Relaxed structures from a DFT study of Zn at the coincidence interface of Cu(111) with Ti-terminated TiN(111)

They can include metastable forms and reference structures, such as a clean host or a free molecule. Learned potentials proposed many of the starting structures, and made any amorphous part.

A slab (Cu83N27Ti36Zn, net moment 5.6 μB), relaxed in r2SCAN with the first 30 atoms held:
147
Lattice="7.5849 4.3791 0 -7.5849 4.3791 0 0 0 34.93" pbc="T T F"
N -1.696 2.94 12.618
N 3.361 2.94 12.618
N 0.833 7.319 12.618
N 0.833 1.48 12.66
N -4.224 4.399 12.66
N 0.833 4.399 12.66
N 5.889 4.399 12.66
N -1.696 5.859 12.66
N 3.361 5.859 12.66
Ti -2.523 1.507 13.802
Ti 2.534 1.507 13.802
Ti -0.041 2.94 13.802
Ti 5.015 2.94 13.802
Ti -2.523 4.372 13.802
Ti 2.534 4.372 13.802
Ti 0.006 5.886 13.802
Ti 2.487 7.319 13.802
Ti 0.006 8.751 13.802
Cu -1.696 2.94 16.009
Cu 3.361 2.94 16.009
Cu 0.833 7.319 16.009
Cu -0.502 0.866 16.082
Cu -4.089 2.943 16.082
Cu 0.968 2.943 16.082
Cu -5.553 5.011 16.082
Cu -0.496 5.011 16.082
Cu 4.561 5.011 16.082
Cu -3.03 5.244 16.082
Cu 2.026 5.245 16.082
Cu -1.56 7.322 16.082
Ti -0.01 0.02 6.502
Ti -2.538 1.48 6.502
Ti 2.518 1.48 6.502
Ti -5.067 2.939 6.502
Ti -0.01 2.939 6.502
Ti 5.046 2.94 6.502
Ti -2.538 4.399 6.502
Ti 2.518 4.399 6.502
Ti -0.01 5.859 6.502
N -0.853 1.48 7.656
N -3.381 2.939 7.656
N 1.676 2.939 7.656
N -5.909 4.399 7.656
N -0.853 4.399 7.656
N 4.204 4.399 7.656
N -3.381 5.859 7.656
N 1.676 5.859 7.656
N -0.853 7.319 7.656
Ti 0.833 1.48 8.877
Ti -1.695 2.939 8.881
Ti 3.361 2.939 8.881
Ti -4.224 4.399 8.877
Ti 0.833 4.399 8.877
Ti 5.89 4.399 8.877
Ti -1.695 5.859 8.877
Ti 3.361 5.859 8.877
Ti 0.833 7.318 8.881
N -0.01 0.02 10.15
N -2.538 1.48 10.15
N 2.519 1.48 10.15
N -5.067 2.94 10.15
N -0.011 2.94 10.15
N 5.046 2.94 10.15
N -2.538 4.399 10.15
N 2.519 4.399 10.15
N -0.01 5.86 10.15
Ti -0.851 1.476 11.425
Ti -3.386 2.94 11.424
Ti 1.671 2.94 11.424
Ti -5.907 4.404 11.424
Ti -0.85 4.404 11.424
Ti 4.206 4.404 11.424
Ti -3.379 5.855 11.424
Ti 1.678 5.855 11.424
Ti -0.858 7.319 11.424
Cu -2.935 2.19 18.155
Cu -0.42 2.241 18.155
Cu 2.121 2.19 18.154
Cu -6.779 4.393 18.155
Cu -4.221 4.401 18.158
Cu -1.722 4.393 18.155
Cu 0.835 4.401 18.158
Cu 3.334 4.393 18.155
Cu 5.892 4.401 18.158
Cu -2.948 6.62 18.154
Cu -0.407 6.569 18.154
Cu 2.108 6.62 18.155
Cu -1.687 1.483 20.222
Cu 0.836 1.481 20.214
Cu -5.487 3.676 20.222
Cu -2.96 3.667 20.223
Cu -0.43 3.676 20.223
Cu 2.096 3.667 20.222
Cu 4.626 3.676 20.221
Cu -4.215 5.862 20.221
Cu -1.692 5.86 20.214
Cu 0.841 5.862 20.221
Cu 3.365 5.86 20.214
Cu -0.432 8.046 20.222
Cu -0.427 0.752 22.287
Cu -4.221 2.941 22.287
Cu -1.692 2.942 22.287
Cu 0.835 2.941 22.286
Cu 3.364 2.942 22.284
Cu -5.485 5.133 22.283
Cu -2.955 5.131 22.287
Cu -0.428 5.132 22.286
Cu 2.102 5.132 22.284
Cu 4.628 5.133 22.286
Cu -1.693 7.319 22.284
Cu 0.836 7.321 22.284
Cu -4.223 4.404 24.349
Cu 0.839 4.404 24.349
Cu 5.893 4.399 24.349
Cu -2.956 2.212 24.353
Cu -0.427 2.212 24.353
Cu 2.101 2.213 24.351
Cu -6.748 4.401 24.351
Cu -1.692 4.402 24.353
Cu 3.365 4.401 24.351
Cu -2.956 6.592 24.351
Cu -0.427 6.592 24.351
Cu 2.1 6.591 24.351
Cu -1.687 1.486 26.41
Cu 0.842 1.485 26.408
Cu -5.479 3.675 26.412
Cu -2.951 3.675 26.41
Cu -0.423 3.674 26.41
Cu 2.105 3.675 26.412
Cu 4.634 3.675 26.412
Cu -4.215 5.864 26.412
Cu -1.687 5.864 26.408
Cu 0.841 5.864 26.412
Cu 3.37 5.864 26.409
Cu -0.423 8.054 26.411
Cu -0.417 0.748 28.456
Cu -4.224 2.944 28.457
Cu 0.851 2.945 28.456
Cu 3.37 2.945 28.454
Cu -5.478 5.135 28.452
Cu -2.954 5.143 28.457
Cu -0.418 5.143 28.457
Cu 2.106 5.135 28.453
Cu 4.629 5.127 28.457
Cu -1.686 7.324 28.452
Cu 0.842 7.325 28.454
Zn -1.686 2.946 28.598

A slab (Cu84N27Ti36Zn, net moment 4.3 μB), relaxed in r2SCAN with the first 30 atoms held:
148
Lattice="7.5849 4.3791 0 -7.5849 4.3791 0 0 0 34.93" pbc="T T F"
N -1.696 2.94 12.618
N 3.361 2.94 12.618
N 0.833 7.319 12.618
N 0.833 1.48 12.66
N -4.224 4.399 12.66
N 0.833 4.399 12.66
N 5.889 4.399 12.66
N -1.696 5.859 12.66
N 3.361 5.859 12.66
Ti -2.523 1.507 13.802
Ti 2.534 1.507 13.802
Ti -0.041 2.94 13.802
Ti 5.015 2.94 13.802
Ti -2.523 4.372 13.802
Ti 2.534 4.372 13.802
Ti 0.006 5.886 13.802
Ti 2.487 7.319 13.802
Ti 0.006 8.751 13.802
Cu -1.696 2.94 16.009
Cu 3.361 2.94 16.009
Cu 0.833 7.319 16.009
Cu -0.502 0.866 16.082
Cu -4.089 2.943 16.082
Cu 0.968 2.943 16.082
Cu -5.553 5.011 16.082
Cu -0.496 5.011 16.082
Cu 4.561 5.011 16.082
Cu -3.03 5.244 16.082
Cu 2.026 5.245 16.082
Cu -1.56 7.322 16.082
Zn -1.695 2.939 4.502
Ti -0.015 0.029 6.485
Ti -2.542 1.473 6.522
Ti 2.517 1.477 6.492
Ti -5.055 2.939 6.485
Ti -0.003 2.939 6.522
Ti 5.05 2.939 6.492
Ti -2.541 4.404 6.522
Ti 2.517 4.401 6.492
Ti -0.015 5.849 6.485
N -5.911 4.395 7.644
N 1.674 5.862 7.644
N -0.848 7.318 7.644
N -0.851 1.476 7.66
N -3.384 2.939 7.66
N 1.686 2.939 7.659
N -0.851 4.402 7.66
N 4.199 4.39 7.659
N -3.386 5.867 7.659
Ti 0.834 1.476 8.877
Ti -1.695 2.939 8.895
Ti 3.361 2.939 8.878
Ti -4.226 4.398 8.877
Ti 0.834 4.401 8.877
Ti 5.892 4.397 8.877
Ti -1.693 5.86 8.877
Ti 3.359 5.859 8.877
Ti 0.833 7.318 8.87
N -0.009 0.019 10.146
N 2.518 1.479 10.15
N -5.068 2.939 10.146
N 5.047 2.939 10.15
N 2.518 4.399 10.15
N -0.009 5.86 10.146
N -2.539 1.478 10.151
N -0.008 2.939 10.151
N -2.539 4.4 10.151
Ti -0.851 1.476 11.425
Ti -3.386 2.94 11.425
Ti 1.67 2.94 11.423
Ti -5.908 4.403 11.422
Ti -0.85 4.404 11.425
Ti 4.206 4.404 11.423
Ti -3.379 5.855 11.424
Ti 1.677 5.856 11.422
Ti -0.857 7.319 11.422
Cu -2.936 2.189 18.154
Cu -0.421 2.24 18.154
Cu 2.12 2.189 18.154
Cu -6.779 4.392 18.155
Cu -4.222 4.401 18.158
Cu -1.722 4.392 18.154
Cu 0.835 4.401 18.158
Cu 3.334 4.392 18.154
Cu 5.892 4.401 18.158
Cu -2.949 6.619 18.154
Cu -0.408 6.568 18.154
Cu 2.108 6.619 18.154
Cu -1.688 1.482 20.222
Cu 0.836 1.48 20.215
Cu -5.488 3.675 20.222
Cu -2.961 3.666 20.222
Cu -0.431 3.675 20.222
Cu 2.095 3.666 20.223
Cu 4.625 3.675 20.222
Cu -4.216 5.861 20.222
Cu -1.692 5.859 20.215
Cu 0.841 5.861 20.222
Cu 3.364 5.859 20.215
Cu -0.433 8.045 20.223
Cu -0.428 0.751 22.286
Cu -4.223 2.939 22.286
Cu -1.694 2.94 22.285
Cu 0.834 2.939 22.286
Cu 3.363 2.94 22.285
Cu -5.486 5.131 22.285
Cu -2.957 5.13 22.286
Cu -0.43 5.131 22.285
Cu 2.1 5.13 22.286
Cu 4.627 5.131 22.285
Cu -1.694 7.318 22.286
Cu 0.835 7.32 22.285
Cu -2.955 2.212 24.351
Cu -0.427 2.212 24.352
Cu 2.101 2.212 24.351
Cu -6.748 4.401 24.351
Cu -4.22 4.401 24.351
Cu -1.691 4.401 24.351
Cu 0.837 4.401 24.351
Cu 3.365 4.401 24.351
Cu 5.893 4.401 24.351
Cu -2.955 6.591 24.352
Cu -0.427 6.591 24.351
Cu 2.101 6.591 24.352
Cu -1.688 1.484 26.411
Cu 0.841 1.483 26.41
Cu -5.48 3.673 26.411
Cu -2.953 3.674 26.411
Cu -0.424 3.673 26.411
Cu 2.104 3.674 26.411
Cu 4.633 3.673 26.411
Cu -4.217 5.863 26.411
Cu -1.688 5.862 26.41
Cu 0.84 5.863 26.411
Cu 3.369 5.862 26.41
Cu -0.424 8.053 26.41
Cu -0.424 0.754 28.452
Cu -4.217 2.943 28.452
Cu -1.689 2.943 28.453
Cu 0.84 2.943 28.452
Cu 3.368 2.943 28.453
Cu -5.481 5.133 28.452
Cu -2.953 5.133 28.452
Cu -0.424 5.133 28.452
Cu 2.104 5.133 28.452
Cu 4.632 5.133 28.452
Cu -1.689 7.322 28.452
Cu 0.84 7.323 28.453

A slab (Cu84N27Ti36Zn, net moment 4.2 μB), relaxed in r2SCAN with the first 30 atoms held:
148
Lattice="7.5849 4.3791 0 -7.5849 4.3791 0 0 0 34.93" pbc="T T F"
N -1.696 2.94 12.618
N 3.361 2.94 12.618
N 0.833 7.319 12.618
N 0.833 1.48 12.66
N -4.224 4.399 12.66
N 0.833 4.399 12.66
N 5.889 4.399 12.66
N -1.696 5.859 12.66
N 3.361 5.859 12.66
Ti -2.523 1.507 13.802
Ti 2.534 1.507 13.802
Ti -0.041 2.94 13.802
Ti 5.015 2.94 13.802
Ti -2.523 4.372 13.802
Ti 2.534 4.372 13.802
Ti 0.006 5.886 13.802
Ti 2.487 7.319 13.802
Ti 0.006 8.751 13.802
Cu -1.696 2.94 16.009
Cu 3.361 2.94 16.009
Cu 0.833 7.319 16.009
Cu -0.502 0.866 16.082
Cu -4.089 2.943 16.082
Cu 0.968 2.943 16.082
Cu -5.553 5.011 16.082
Cu -0.496 5.011 16.082
Cu 4.561 5.011 16.082
Cu -3.03 5.244 16.082
Cu 2.026 5.245 16.082
Cu -1.56 7.322 16.082
Zn -0.854 1.483 4.476
Ti -0.012 0.023 6.525
Ti -2.533 1.479 6.526
Ti 2.506 1.479 6.484
Ti -5.069 2.935 6.494
Ti -0.012 2.934 6.526
Ti 5.053 2.949 6.484
Ti -2.531 4.386 6.483
Ti 2.517 4.401 6.494
Ti -0.006 5.859 6.494
N -3.381 5.858 7.635
N -0.853 1.479 7.678
N -3.387 2.944 7.654
N 1.684 2.941 7.654
N -5.901 4.396 7.654
N -0.854 4.406 7.654
N 4.198 4.392 7.654
N 1.676 5.858 7.651
N -0.854 7.31 7.654
Ti 0.832 1.479 8.885
Ti -1.695 2.938 8.889
Ti 3.363 2.936 8.873
Ti -4.222 4.401 8.868
Ti 0.835 4.402 8.875
Ti 5.89 4.399 8.885
Ti -1.698 5.858 8.868
Ti 3.358 5.858 8.876
Ti 0.835 7.314 8.88
N 2.522 1.48 10.15
N -5.066 2.94 10.147
N 5.045 2.936 10.15
N -2.54 4.401 10.15
N 2.519 4.397 10.147
N -0.011 5.859 10.147
N -0.009 0.019 10.153
N -2.538 1.48 10.153
N -0.01 2.939 10.153
Ti -0.85 1.475 11.429
Ti -3.386 2.94 11.422
Ti 1.671 2.939 11.422
Ti -5.907 4.403 11.422
Ti -0.85 4.404 11.422
Ti 4.206 4.403 11.422
Ti -3.379 5.855 11.424
Ti 1.678 5.855 11.423
Ti -0.858 7.318 11.422
Cu -2.937 2.191 18.154
Cu -0.421 2.242 18.154
Cu 2.12 2.191 18.154
Cu -6.78 4.394 18.155
Cu -4.222 4.402 18.158
Cu -1.723 4.394 18.155
Cu 0.834 4.402 18.158
Cu 3.333 4.394 18.154
Cu 5.891 4.402 18.158
Cu -2.95 6.621 18.154
Cu -0.408 6.57 18.154
Cu 2.107 6.621 18.154
Cu -1.689 1.484 20.222
Cu 0.835 1.483 20.215
Cu -5.489 3.678 20.222
Cu -2.963 3.669 20.223
Cu -0.432 3.678 20.222
Cu 2.094 3.669 20.223
Cu 4.624 3.678 20.222
Cu -4.217 5.864 20.222
Cu -1.694 5.862 20.215
Cu 0.839 5.864 20.222
Cu 3.363 5.862 20.215
Cu -0.434 8.048 20.223
Cu -0.43 0.755 22.286
Cu -4.224 2.943 22.286
Cu -1.695 2.944 22.285
Cu 0.832 2.943 22.286
Cu 3.361 2.944 22.285
Cu -5.488 5.135 22.285
Cu -2.958 5.134 22.286
Cu -0.431 5.135 22.285
Cu 2.098 5.134 22.286
Cu 4.625 5.135 22.285
Cu -1.696 7.323 22.286
Cu 0.833 7.324 22.286
Cu -2.957 2.217 24.351
Cu -0.429 2.216 24.352
Cu 2.099 2.217 24.351
Cu -6.75 4.406 24.351
Cu -4.222 4.406 24.351
Cu -1.693 4.406 24.351
Cu 0.835 4.406 24.351
Cu 3.363 4.406 24.351
Cu 5.891 4.406 24.351
Cu -2.957 6.596 24.352
Cu -0.429 6.596 24.351
Cu 2.099 6.596 24.352
Cu -1.69 1.49 26.411
Cu 0.838 1.489 26.41
Cu -5.483 3.679 26.411
Cu -2.955 3.679 26.411
Cu -0.426 3.679 26.411
Cu 2.102 3.679 26.411
Cu 4.631 3.678 26.411
Cu -4.219 5.869 26.411
Cu -1.69 5.868 26.41
Cu 0.838 5.869 26.411
Cu 3.367 5.868 26.41
Cu -0.426 8.058 26.411
Cu -0.427 0.76 28.452
Cu -4.219 2.949 28.452
Cu -1.691 2.949 28.453
Cu 0.837 2.949 28.452
Cu 3.366 2.949 28.453
Cu -5.483 5.139 28.452
Cu -2.955 5.139 28.452
Cu -0.427 5.139 28.452
Cu 2.102 5.139 28.452
Cu 4.63 5.139 28.452
Cu -1.691 7.328 28.452
Cu 0.837 7.328 28.453
